Relaxed structures: Pnma Tl2BeF4(001) on Fd-3m Si(100)

2 cells of Tl2BeF4(001) on 6 of Si(100), with [100] along [011]; the film is strained by +1.1% and +0.5% in the plane and −0.8% along its normal. The learned potential PET-MAD placed the film on the substrate, for up to three pairs of terminations. DFT then relaxed up to 6 Å on each side of the interface, with the rest of the substrate held and the rest of the film rigid, and the same atoms of each slab alone.

The interface (16 Be, 64 F, 12 H, 102 Si and 32 Tl atoms), relaxed in r2SCAN+rVV10:
226
Lattice="7.6806 0 0 0 11.5209 0 0 0 57.6" pbc="T T F"
H 1.923 1.66 6.646
H 5.763 1.66 6.646
H 1.923 5.5 6.646
H 5.763 5.5 6.646
H 1.923 9.34 6.646
H 5.763 9.34 6.646
H 1.915 3.691 7.796
H 5.755 3.691 7.796
H 1.915 7.531 7.796
H 5.755 7.531 7.796
H 1.915 11.371 7.796
H 5.755 11.371 7.796
Si 1.92 2.223 8.02
Si 5.76 2.223 8.02
Si 1.92 6.063 8.02
Si 5.76 6.063 8.02
Si 1.92 9.904 8.02
Si 5.76 9.904 8.02
Si 3.839 1.896 9.311
Si 7.679 1.896 9.311
Si 3.839 5.736 9.311
Si 7.679 5.736 9.311
Si 3.839 9.576 9.311
Si 7.679 9.576 9.311
Si 0 3.818 10.668
Si 3.841 3.818 10.668
Si 0 7.658 10.668
Si 3.841 7.658 10.668
Si 0 11.498 10.668
Si 3.841 11.498 10.668
Si 1.92 0.002 12.024
Si 5.76 0.002 12.024
Si 1.92 3.842 12.024
Si 5.76 3.842 12.024
Si 1.92 7.683 12.024
Si 5.76 7.683 12.024
Si 1.92 1.92 13.378
Si 5.76 1.92 13.378
Si 1.92 5.76 13.378
Si 5.76 5.76 13.378
Si 1.92 9.601 13.378
Si 5.76 9.601 13.378
Si 0 1.92 14.736
Si 3.84 1.92 14.736
Si 0 5.76 14.736
Si 3.84 5.76 14.736
Si 0 9.601 14.736
Si 3.84 9.601 14.736
Si 0 0 16.094
Si 3.84 0 16.094
Si 0 3.84 16.094
Si 3.84 3.84 16.094
Si 0 7.681 16.094
Si 3.84 7.681 16.094
Si 1.92 0 17.452
Si 5.76 0 17.452
Si 1.92 3.84 17.452
Si 5.76 3.84 17.452
Si 1.92 7.681 17.452
Si 5.76 7.681 17.452
Si 1.92 1.92 18.809
Si 5.76 1.92 18.809
Si 1.92 5.76 18.809
Si 5.76 5.76 18.809
Si 1.92 9.601 18.809
Si 5.76 9.601 18.809
Si 0 1.92 20.167
Si 3.84 1.92 20.167
Si 0 5.76 20.167
Si 3.84 5.76 20.167
Si 0 9.601 20.167
Si 3.84 9.601 20.167
Si 0 0 21.525
Si 3.84 0 21.525
Si 0 3.84 21.525
Si 3.84 3.84 21.525
Si 0 7.681 21.525
Si 3.84 7.681 21.525
Si 1.92 0 22.883
Si 5.76 0 22.883
Si 1.92 3.84 22.883
Si 5.76 3.84 22.883
Si 1.92 7.681 22.883
Si 5.76 7.681 22.883
Si 1.92 1.92 24.24
Si 5.76 1.92 24.24
Si 1.92 5.76 24.24
Si 5.76 5.76 24.24
Si 1.92 9.601 24.24
Si 5.76 9.601 24.24
Si 7.677 1.93 25.523
Si 7.68 9.572 25.538
Si 0.014 5.768 25.567
Si 3.84 1.932 25.662
Si 3.831 5.766 25.691
Si 3.838 9.581 25.672
Si 7.592 11.517 26.785
Si 7.665 3.826 26.864
Si 7.67 7.685 26.916
Si 3.855 0.001 27.036
Si 3.855 3.837 27.103
Si 3.847 7.682 27.134
Si 1.778 11.52 28.181
Si 5.843 0.003 28.328
Si 1.809 3.809 28.366
Si 5.885 3.848 28.369
Si 1.816 7.703 28.447
Si 5.875 7.678 28.413
Si 1.008 1.829 29.413
Si 0.992 9.713 29.439
Si 1.013 5.728 29.493
Si 6.329 1.891 29.676
Si 6.325 9.653 29.695
Si 6.306 5.747 29.774
F 1.658 1.432 31.013
F 1.769 5.54 31.016
F 1.577 10.2 31.037
Tl 4.265 3.424 31.345
Tl 4.066 8.492 31.389
Be 2.138 0.05 31.843
F 3.61 11.5 31.82
Tl 6.18 0.089 32.287
Be 2.054 6.065 32.588
F 1.366 7.412 32.639
F 3.562 6.062 32.722
Tl 6.439 5.994 32.988
F 1.412 0.076 33.144
F 6.03 3.183 33.237
F 5.913 8.736 33.235
F 1.355 5.037 33.468
F 3.681 2.9 34.209
F 3.603 8.976 34.286
Tl 0.974 2.719 34.464
Be 5.192 3.03 34.536
Tl 0.909 9.102 34.474
Be 5.126 8.858 34.561
F 5.642 1.769 35.321
F 5.591 10.116 35.343
Tl 3.49 0.177 35.404
F 5.451 4.284 35.422
F 5.437 7.606 35.43
Tl 3.349 5.926 35.514
Tl 7.215 5.956 36.733
Tl 7.235 0.178 36.802
F 1.893 1.791 37.156
F 1.899 4.327 37.159
F 1.893 7.552 37.156
F 1.899 10.088 37.159
F 7.456 3.015 37.736
Tl 4.585 3.059 37.733
Tl 4.585 8.819 37.733
F 7.456 8.776 37.736
Be 1.314 3.057 37.835
Be 1.314 8.817 37.835
F 4.84 0.153 37.996
F 4.84 5.914 37.996
F 1.795 3.079 39.323
F 1.795 8.839 39.323
Be 5.314 0.181 39.485
Be 5.314 5.941 39.485
Tl 2.039 0.181 39.588
F 6.852 0.222 39.591
Tl 2.039 5.942 39.588
F 6.852 5.982 39.591
F 4.73 1.447 40.16
F 4.724 4.673 40.164
F 4.73 7.207 40.16
F 4.724 10.434 40.164
Tl 7.046 3.063 40.581
Tl 7.046 8.824 40.581
Tl 3.205 3.062 41.792
Tl 3.205 8.823 41.792
F 0.887 1.447 42.215
F 0.885 4.672 42.206
F 0.887 7.208 42.215
F 0.885 10.433 42.206
F 3.009 0.224 42.781
Tl 5.877 0.181 42.784
Tl 5.877 5.942 42.784
F 3.009 5.984 42.781
Be 1.471 0.181 42.888
Be 1.471 5.941 42.888
F 5.633 3.086 43.048
F 5.633 8.846 43.048
F 0.999 0.153 44.378
F 0.999 5.914 44.378
Be 5.157 3.058 44.538
Be 5.157 8.818 44.538
F 3.619 3.011 44.642
Tl 0.746 3.058 44.638
Tl 0.746 8.819 44.638
F 3.619 8.771 44.642
F 5.739 1.791 45.212
F 5.743 4.325 45.22
F 5.739 7.552 45.212
F 5.743 10.085 45.22
Tl 3.424 0.183 45.633
Tl 3.424 5.944 45.633
Tl 7.325 0.184 46.905
Tl 7.325 5.944 46.905
F 1.875 1.787 47.481
F 1.862 4.324 47.469
F 1.875 7.547 47.481
F 1.862 10.084 47.469
Tl 4.564 3.058 47.903
Tl 4.564 8.819 47.903
F 4.948 0.179 48.113
F 7.409 3.051 48.112
F 4.948 5.939 48.113
F 7.409 8.811 48.112
Be 1.28 3.057 48.173
Be 1.28 8.817 48.173
Be 5.499 0.175 49.597
F 7.051 0.16 49.646
F 1.745 3.066 49.643
Be 5.499 5.935 49.597
F 7.051 5.921 49.646
F 1.745 8.826 49.643
Tl 2.274 0.174 49.758
Tl 2.274 5.934 49.758
F 4.959 1.473 50.234
F 4.946 4.642 50.234
F 4.959 7.234 50.234
F 4.946 10.402 50.234
Tl 6.934 3.069 50.847
Tl 6.934 8.829 50.847

The strained slab of Pnma Tl2BeF4(001) alone (16 Be, 64 F and 32 Tl atoms), relaxed in r2SCAN+rVV10:
112
Lattice="7.6806 0 0 0 11.5209 0 0 0 33.6" pbc="T T F"
Tl 3.117 3.122 7.204
Tl 3.111 8.881 7.206
F 1.177 1.505 7.822
F 1.097 4.664 7.802
F 1.168 7.264 7.822
F 1.089 10.426 7.804
Tl 6.147 0.164 8.301
Tl 6.147 5.928 8.301
F 3.235 0.114 8.38
Be 1.689 0.184 8.436
F 5.613 3.079 8.364
Be 1.688 5.946 8.435
F 3.235 5.887 8.38
F 5.603 8.837 8.362
Be 5.145 3.058 9.833
Be 5.144 8.818 9.834
F 1.131 0.191 9.922
F 3.586 3.039 9.888
F 1.131 5.95 9.921
F 3.585 8.802 9.897
Tl 0.746 3.061 10.076
Tl 0.747 8.821 10.082
F 5.742 1.789 10.525
F 5.721 4.324 10.545
F 5.746 7.551 10.524
F 5.723 10.087 10.539
Tl 3.501 0.184 11.147
Tl 3.502 5.947 11.147
Tl 7.304 0.193 12.327
Tl 7.304 5.95 12.326
F 1.906 1.793 12.803
F 1.912 4.33 12.807
F 1.906 7.554 12.803
F 1.912 10.09 12.807
F 7.469 3.017 13.383
Tl 4.599 3.061 13.381
Tl 4.599 8.822 13.381
F 7.469 8.778 13.383
Be 1.327 3.059 13.483
Be 1.327 8.819 13.483
F 4.854 0.155 13.644
F 4.854 5.916 13.644
F 1.809 3.081 14.97
F 1.809 8.841 14.97
Be 5.328 0.183 15.133
Be 5.328 5.943 15.133
Tl 2.053 0.183 15.235
F 6.866 0.224 15.238
Tl 2.053 5.944 15.235
F 6.866 5.984 15.238
F 4.743 1.449 15.807
F 4.737 4.675 15.811
F 4.743 7.21 15.807
F 4.737 10.436 15.811
Tl 7.059 3.065 16.229
Tl 7.059 8.826 16.229
Tl 3.218 3.064 17.439
Tl 3.218 8.825 17.439
F 0.9 1.45 17.862
F 0.898 4.674 17.854
F 0.9 7.21 17.862
F 0.898 10.435 17.854
F 3.022 0.226 18.428
Tl 5.89 0.183 18.431
Tl 5.89 5.944 18.431
F 3.022 5.986 18.428
Be 1.484 0.183 18.535
Be 1.484 5.944 18.535
F 5.646 3.088 18.696
F 5.646 8.848 18.696
F 1.012 0.155 20.025
F 1.012 5.916 20.025
Be 5.17 3.06 20.185
Be 5.17 8.82 20.185
F 3.632 3.013 20.289
Tl 0.759 3.061 20.286
Tl 0.759 8.821 20.286
F 3.632 8.774 20.289
F 5.752 1.793 20.86
F 5.756 4.327 20.868
F 5.752 7.554 20.86
F 5.756 10.088 20.868
Tl 3.437 0.186 21.28
Tl 3.437 5.946 21.28
Tl 7.338 0.186 22.552
Tl 7.338 5.947 22.552
F 1.888 1.789 23.128
F 1.875 4.326 23.116
F 1.888 7.55 23.128
F 1.875 10.087 23.116
Tl 4.577 3.06 23.55
Tl 4.577 8.821 23.55
F 4.962 0.181 23.761
Be 1.293 3.059 23.82
F 7.422 3.053 23.759
F 4.962 5.942 23.761
Be 1.293 8.82 23.82
F 7.422 8.814 23.759
Be 5.512 0.177 25.244
Be 5.512 5.937 25.244
F 7.064 0.162 25.294
F 1.759 3.068 25.29
F 7.064 5.923 25.294
F 1.759 8.828 25.29
Tl 2.287 0.176 25.406
Tl 2.287 5.937 25.406
F 4.972 1.475 25.881
F 4.959 4.644 25.882
F 4.972 7.236 25.881
F 4.959 10.404 25.882
Tl 6.947 3.071 26.495
Tl 6.947 8.831 26.495
